Relaxed crystal structures

La16PtIr15O48 (P-1), relaxed in r2SCAN:
{"group": "P-1", "cell": {"a": 11.847, "b": 11.277, "c": 10.915, "alpha": 61.2, "beta": 90.56, "gamma": 58.57}, "sites": [["Pt", "1a", 0, 0, 0], ["Ir", "1d", 0.5, 0, 0], ["Ir", "1b", 0, 0, 0.5], ["Ir", "1f", 0.5, 0, 0.5], ["Ir", "1c", 0, 0.5, 0], ["Ir", "1e", 0.5, 0.5, 0], ["Ir", "1g", 0, 0.5, 0.5], ["Ir", "1h", 0.5, 0.5, 0.5], ["Ir", "2i", 0.2499, -0.0003, 0.2491], ["Ir", "2i", 0.7441, 0.0024, 0.2563], ["Ir", "2i", 0.2494, 0.502, 0.2491], ["Ir", "2i", 0.7504, 0.4993, 0.2509], ["La", "2i", 0.9114, 0.2496, 0.1152], ["La", "2i", 0.4084, 0.2498, 0.1141], ["La", "2i", 0.9156, 0.2459, 0.6141], ["La", "2i", 0.4103, 0.2534, 0.6131], ["La", "2i", 0.1601, 0.251, 0.8831], ["La", "2i", 0.6606, 0.249, 0.8906], ["La", "2i", 0.1622, 0.2514, 0.3858], ["La", "2i", 0.6606, 0.2497, 0.3884], ["O", "2i", 0.1114, 0.2493, 0.1781], ["O", "2i", 0.6026, 0.2524, 0.181], ["O", "2i", 0.1145, 0.2469, 0.6749], ["O", "2i", 0.6102, 0.25, 0.6796], ["O", "2i", 0.8595, 0.2487, 0.8217], ["O", "2i", 0.3581, 0.2505, 0.822], ["O", "2i", 0.8579, 0.2502, 0.3222], ["O", "2i", 0.3599, 0.2516, 0.3223], ["O", "2i", 0.1387, 0.9409, 0.856], ["O", "2i", 0.6267, 0.9489, 0.8714], ["O", "2i", 0.123, 0.9512, 0.3669], ["O", "2i", 0.6205, 0.9457, 0.3717], ["O", "2i", 0.8731, 0.9495, 0.9338], ["O", "2i", 0.3759, 0.9487, 0.929], ["O", "2i", 0.872, 0.9489, 0.4381], ["O", "2i", 0.3748, 0.9492, 0.4311], ["O", "2i", 0.8254, 0.5487, 0.0701], ["O", "2i", 0.3237, 0.5505, 0.0678], ["O", "2i", 0.8258, 0.545, 0.5702], ["O", "2i", 0.3231, 0.5521, 0.5668], ["O", "2i", 0.0728, 0.5518, 0.1311], ["O", "2i", 0.5735, 0.5522, 0.1304], ["O", "2i", 0.0725, 0.5521, 0.6307], ["O", "2i", 0.5737, 0.5495, 0.6325]]}

La16Ir15SbO48 (P-1), relaxed in r2SCANh:
{"group": "P-1", "cell": {"a": 10.939, "b": 11.282, "c": 11.296, "alpha": 62.85, "beta": 61.2, "gamma": 61.15}, "sites": [["La", "2i", 0.1264, 0.6626, 0.5945], ["La", "2i", 0.1353, 0.5918, 0.1615], ["La", "2i", 0.1363, 0.0887, 0.6625], ["La", "2i", 0.1356, 0.158, 0.0901], ["La", "2i", 0.3612, 0.3378, 0.4097], ["La", "2i", 0.3608, 0.4086, 0.8502], ["La", "2i", 0.3634, 0.8399, 0.9117], ["La", "2i", 0.3648, 0.9105, 0.3408], ["Ir", "1a", 0, 0, 0], ["Ir", "1b", 0, 0, 0.5], ["Ir", "1c", 0, 0.5, 0], ["Ir", "1d", 0.5, 0, 0], ["Ir", "1e", 0.5, 0.5, 0], ["Ir", "1f", 0.5, 0, 0.5], ["Ir", "1g", 0, 0.5, 0.5], ["Ir", "2i", 0.2443, 0.2488, 0.7538], ["Ir", "2i", 0.245, 0.754, 0.2486], ["Ir", "2i", 0.2484, 0.7524, 0.7546], ["Ir", "2i", 0.2509, 0.2489, 0.2504], ["Sb", "1h", 0.5, 0.5, 0.5], ["O", "2i", 0.0684, 0.8941, 0.8599], ["O", "2i", 0.07, 0.3589, 0.8929], ["O", "2i", 0.0706, 0.8603, 0.3912], ["O", "2i", 0.0773, 0.3885, 0.361], ["O", "2i", 0.1168, 0.8233, 0.1232], ["O", "2i", 0.1175, 0.3235, 0.6259], ["O", "2i", 0.1202, 0.1249, 0.3242], ["O", "2i", 0.121, 0.6252, 0.8252], ["O", "2i", 0.1783, 0.3752, 0.077], ["O", "2i", 0.1804, 0.5744, 0.3769], ["O", "2i", 0.1809, 0.8741, 0.5754], ["O", "2i", 0.1821, 0.0687, 0.8784], ["O", "2i", 0.3123, 0.4202, 0.6335], ["O", "2i", 0.3176, 0.6245, 0.9293], ["O", "2i", 0.3183, 0.9275, 0.1252], ["O", "2i", 0.3194, 0.1231, 0.4263], ["O", "2i", 0.37, 0.6805, 0.3707], ["O", "2i", 0.3789, 0.1768, 0.8749], ["O", "2i", 0.3805, 0.3745, 0.1753], ["O", "2i", 0.382, 0.8748, 0.6776], ["O", "2i", 0.4198, 0.6153, 0.6476], ["O", "2i", 0.4232, 0.1411, 0.6109], ["O", "2i", 0.4241, 0.6395, 0.1122], ["O", "2i", 0.4259, 0.1102, 0.1397]]}

La16Ir15AsO48 (P1), relaxed in r2SCANh:
{"group": "P1", "cell": {"a": 11.752, "b": 11.281, "c": 10.908, "alpha": 61.05, "beta": 89.99, "gamma": 58.6}, "sites": [["As", "1a", 0.9862, -0.0137, 0.0104], ["Ir", "1a", 0.5009, -0.0012, 0.0004], ["Ir", "1a", -0.0018, 0.0019, 0.4961], ["Ir", "1a", 0.5033, 0.0023, 0.5023], ["Ir", "1a", 0, 0.4997, -0.0008], ["Ir", "1a", 0.4986, 0.5013, 0.0008], ["Ir", "1a", -0.0008, 0.4984, 0.5003], ["Ir", "1a", 0.4997, 0.5015, 0.4985], ["Ir", "1a", 0.2539, 0.0019, 0.2539], ["Ir", "1a", 0.7505, -0.0006, 0.7499], ["Ir", "1a", 0.7483, -0.0005, 0.2501], ["Ir", "1a", 0.2532, 0.9966, 0.7453], ["Ir", "1a", 0.2485, 0.4995, 0.2517], ["Ir", "1a", 0.7442, 0.5067, 0.7463], ["Ir", "1a", 0.7496, 0.4991, 0.2502], ["Ir", "1a", 0.249, 0.4989, 0.7495], ["La", "1a", 0.9125, 0.2492, 0.1111], ["La", "1a", 0.4089, 0.2492, 0.1168], ["La", "1a", 0.9105, 0.2467, 0.621], ["La", "1a", 0.4103, 0.2507, 0.6144], ["La", "1a", 0.16, 0.2452, 0.8867], ["La", "1a", 0.646, 0.2638, 0.8775], ["La", "1a", 0.1623, 0.2478, 0.3882], ["La", "1a", 0.658, 0.2546, 0.3825], ["La", "1a", 0.0963, 0.7455, 0.88], ["La", "1a", 0.5899, 0.7498, 0.8865], ["La", "1a", 0.0911, 0.7447, 0.3926], ["La", "1a", 0.5893, 0.7515, 0.3856], ["La", "1a", 0.841, 0.7435, 0.1178], ["La", "1a", 0.334, 0.757, 0.11], ["La", "1a", 0.8406, 0.7493, 0.615], ["La", "1a", 0.3365, 0.7569, 0.6081], ["O", "1a", 0.11, 0.2517, 0.1771], ["O", "1a", 0.6089, 0.25, 0.176], ["O", "1a", 0.1115, 0.247, 0.6748], ["O", "1a", 0.6111, 0.25, 0.6748], ["O", "1a", 0.848, 0.2615, 0.8231], ["O", "1a", 0.3606, 0.2488, 0.825], ["O", "1a", 0.8594, 0.2509, 0.3195], ["O", "1a", 0.362, 0.2513, 0.3245], ["O", "1a", 0.8919, 0.7499, 0.8236], ["O", "1a", 0.3922, 0.7475, 0.821], ["O", "1a", 0.8888, 0.7493, 0.3246], ["O", "1a", 0.3879, 0.7517, 0.3229], ["O", "1a", 0.1251, 0.7534, 0.1677], ["O", "1a", 0.6404, 0.7488, 0.177], ["O", "1a", 0.1376, 0.7505, 0.6697], ["O", "1a", 0.642, 0.7554, 0.6779], ["O", "1a", 0.1318, 0.9445, 0.86], ["O", "1a", 0.6273, 0.9463, 0.8719], ["O", "1a", 0.1217, 0.9526, 0.3649], ["O", "1a", 0.6251, 0.949, 0.3709], ["O", "1a", 0.8758, 0.0392, 0.1274], ["O", "1a", 0.3782, 0.0503, 0.1319], ["O", "1a", 0.8742, 0.0522, 0.6278], ["O", "1a", 0.3799, 0.053, 0.6307], ["O", "1a", 0.8772, 0.9493, 0.9309], ["O", "1a", 0.3732, 0.95, 0.9289], ["O", "1a", 0.8758, 0.9473, 0.4295], ["O", "1a", 0.3803, 0.9487, 0.4388], ["O", "1a", 0.1363, 0.0458, 0.083], ["O", "1a", 0.6242, 0.052, 0.0677], ["O", "1a", 0.1258, 0.05, 0.5646], ["O", "1a", 0.6289, 0.0538, 0.5683], ["O", "1a", 0.8243, 0.5488, 0.0689], ["O", "1a", 0.3225, 0.5515, 0.0708], ["O", "1a", 0.822, 0.5521, 0.5678], ["O", "1a", 0.3244, 0.5503, 0.5691], ["O", "1a", 0.1762, 0.4477, 0.9305], ["O", "1a", 0.6744, 0.449, 0.9314], ["O", "1a", 0.1753, 0.4498, 0.4326], ["O", "1a", 0.6769, 0.4495, 0.4318], ["O", "1a", 0.074, 0.5491, 0.1304], ["O", "1a", 0.5711, 0.5533, 0.1304], ["O", "1a", 0.0739, 0.5484, 0.6305], ["O", "1a", 0.5696, 0.5555, 0.6281], ["O", "1a", 0.9249, 0.448, 0.8697], ["O", "1a", 0.4205, 0.4546, 0.8693], ["O", "1a", 0.926, 0.4476, 0.3698], ["O", "1a", 0.424, 0.4528, 0.368]]}

La16MnIr15O48 (P-1), relaxed in r2SCAN:
{"group": "P-1", "cell": {"a": 11.756, "b": 11.272, "c": 10.941, "alpha": 60.77, "beta": 89.7, "gamma": 58.51}, "sites": [["Mn", "1a", 0, 0, 0], ["Ir", "1d", 0.5, 0, 0], ["Ir", "1b", 0, 0, 0.5], ["Ir", "1f", 0.5, 0, 0.5], ["Ir", "1c", 0, 0.5, 0], ["Ir", "1e", 0.5, 0.5, 0], ["Ir", "1g", 0, 0.5, 0.5], ["Ir", "1h", 0.5, 0.5, 0.5], ["Ir", "2i", 0.2518, 0.0006, 0.2523], ["Ir", "2i", 0.7506, 0.0011, 0.2492], ["Ir", "2i", 0.2479, 0.5036, 0.2476], ["Ir", "2i", 0.7505, 0.5007, 0.2502], ["La", "2i", 0.9117, 0.2464, 0.1168], ["La", "2i", 0.4099, 0.2508, 0.1149], ["La", "2i", 0.9095, 0.25, 0.6188], ["La", "2i", 0.4099, 0.2499, 0.6137], ["La", "2i", 0.1606, 0.2451, 0.8898], ["La", "2i", 0.6601, 0.2496, 0.8853], ["La", "2i", 0.1596, 0.2494, 0.3873], ["La", "2i", 0.6604, 0.2518, 0.3859], ["O", "2i", 0.1094, 0.2507, 0.179], ["O", "2i", 0.6106, 0.2503, 0.1784], ["O", "2i", 0.1102, 0.2498, 0.6781], ["O", "2i", 0.6104, 0.2495, 0.6772], ["O", "2i", 0.8712, 0.2395, 0.8399], ["O", "2i", 0.3584, 0.2495, 0.822], ["O", "2i", 0.8608, 0.2504, 0.3225], ["O", "2i", 0.3598, 0.252, 0.3242], ["O", "2i", 0.1205, 0.9572, 0.8706], ["O", "2i", 0.6221, 0.9497, 0.8672], ["O", "2i", 0.1252, 0.948, 0.3703], ["O", "2i", 0.6244, 0.9498, 0.3688], ["O", "2i", 0.8704, 0.9573, 0.919], ["O", "2i", 0.3739, 0.9493, 0.9318], ["O", "2i", 0.8766, 0.9484, 0.4298], ["O", "2i", 0.3762, 0.9469, 0.4361], ["O", "2i", 0.823, 0.5535, 0.0678], ["O", "2i", 0.3221, 0.5534, 0.0664], ["O", "2i", 0.8243, 0.5495, 0.5697], ["O", "2i", 0.3227, 0.5503, 0.5672], ["O", "2i", 0.0732, 0.5526, 0.1288], ["O", "2i", 0.5738, 0.5518, 0.1298], ["O", "2i", 0.0736, 0.5517, 0.6292], ["O", "2i", 0.5758, 0.5463, 0.6337]]}
